Relaxed surfaces of Sc2Si2O7 (P21/c)

Miller indices refer to the conventional cell with roughly a = 4.6 Å, b = 10.2 Å, c = 5.3 Å, beta = 95.5°. A slab's termination, or an adsorbate's site, needn't be the most stable one. Unless it was free, the lattice is the bulk crystal's, which may come from another functional.

A (010) slab (28 O, 8 Sc and 8 Si atoms), relaxed in r2SCAN+rVV10:
44
Lattice="4.6717 0 0 -0.616 5.2399 0 0 0 34.4021" pbc="T T F"
O 1.53 3.492 7.451
O 3.922 0.489 7.662
Sc 0.163 2.217 8.155
Si 2.478 4.495 8.303
O 3.523 3.456 9.088
O 1.553 5.136 9.487
O 0.707 1.982 10.082
Si 1.59 0.752 10.711
Sc 3.815 3.118 11.13
O -0.026 5.001 11.525
O 2.791 1.371 11.619
O 2.444 4.019 12.528
O 0.253 2.391 12.761
Sc 4.12 0.483 13.106
Si 1.275 3.424 13.49
O 0.402 4.616 14.191
O 2.026 2.601 14.646
O 3.652 0.614 15.141
Si 2.767 1.806 15.829
Sc -0.075 4.755 16.213
O 3.78 2.848 16.558
O 1.602 1.206 16.791
O 1.294 3.826 17.611
O 4.088 0.228 17.844
Sc 0.233 2.135 18.189
Si 2.459 4.426 18.573
O 3.345 3.234 19.261
O 1.718 5.221 19.756
O 0.709 1.996 20.211
Si 1.583 0.805 20.912
Sc 3.812 3.103 21.296
O -0.055 5.011 21.641
O 2.752 1.399 21.875
O 2.483 3.991 22.783
O 0.282 2.381 22.877
Sc 4.123 0.499 23.272
Si 1.282 3.372 23.691
O 0.399 4.602 24.32
O 1.861 2.516 24.915
O 3.83 0.836 25.314
Si 2.786 1.875 26.099
Sc -0.145 4.837 26.247
O 3.614 3.109 26.74
O 1.838 0.873 26.951

A (011) slab (42 O, 12 Sc and 12 Si atoms), relaxed in r2SCAN+rVV10:
66
Lattice="4.6717 0 0 -0.616 11.431 0 0 0 28.6779" pbc="T T F"
O 2.094 1.433 7.341
Sc 0.594 2.699 7.837
O 3.061 10.674 7.811
O 3.739 4.063 8.039
Si 2.991 0.59 8.379
O 0.472 7.703 8.442
Sc 3.793 9.102 8.71
O 4.203 1.53 9.042
Si 2.835 4.308 9.348
O 1.601 3.201 9.447
O 2.051 5.729 9.367
O 2.101 0.214 9.691
Si 1.301 7.125 9.695
O 2.526 8.19 9.988
O -0.038 9.696 10.446
O 3.759 4.154 10.7
Sc 0.203 2.341 10.895
Si 0.963 10.86 10.988
O 0.397 6.99 11.07
O 0.718 0.533 11.827
Sc 3.532 8.518 11.766
O 2.18 10.245 11.873
O 1.259 3.642 12.108
Sc -0.08 5.315 12.215
O 3.32 1.916 12.336
O 3.05 6.786 12.762
Si 2.438 3.079 13.072
Sc 3.81 0.066 13.202
O -0.352 9.703 13.294
O 3.463 4.21 13.63
O 0.982 5.591 14.018
Si 2.155 6.704 14.132
O 1.72 2.402 14.339
O 1.412 8.117 14.339
Si 0.669 9.531 14.546
O 1.842 10.644 14.66
O -0.023 0.594 15.048
O 3.176 6.532 15.384
Sc 4.301 4.738 15.476
Si 1.002 1.725 15.606
O -0.226 9.448 15.916
O 0.119 2.887 16.342
Sc 2.904 10.92 16.463
O 2.181 1.162 16.57
O 0.644 5.99 16.805
O 2.722 4.271 16.851
Sc 3.963 7.717 16.912
O 2.427 9.245 17.607
Si 1.86 5.375 17.69
Sc 3.236 2.463 17.783
O 4.353 0.649 17.978
O 2.861 6.539 18.232
O 0.297 8.045 18.69
O 1.339 4.59 18.987
Si 1.523 9.11 18.983
O 1.839 1.602 19.231
Si 0.605 0.496 19.33
O 0.773 10.506 19.311
O 3.908 3.274 19.636
Sc 3.702 7.133 19.968
O 2.352 8.532 20.236
Si 0.449 4.214 20.299
O 4.372 0.74 20.639
Sc 2.845 2.104 20.841
O -0.237 5.561 20.867
O 1.345 3.371 21.337
